Relaxed crystal structures

LiAlO2 (C2/m), relaxed in r2SCAN:
{"group": "C2/m", "cell": {"a": 4.906, "b": 13.842, "c": 4.932, "beta": 110.98}, "sites": [["Al", "2a", 0, 0, 0], ["Al", "4h", 0, 0.1005, 0.5], ["Al", "4h", 0, 0.6963, 0.5], ["Li", "2d", 0, 0.5, 0.5], ["Li", "4g", 0, 0.5998, 0], ["Li", "4g", 0, 0.2046, 0], ["O", "4i", 0.2111, 0, 0.7514], ["O", "8j", 0.2372, 0.1001, 0.2639], ["O", "8j", 0.7515, 0.1993, 0.2851]]}
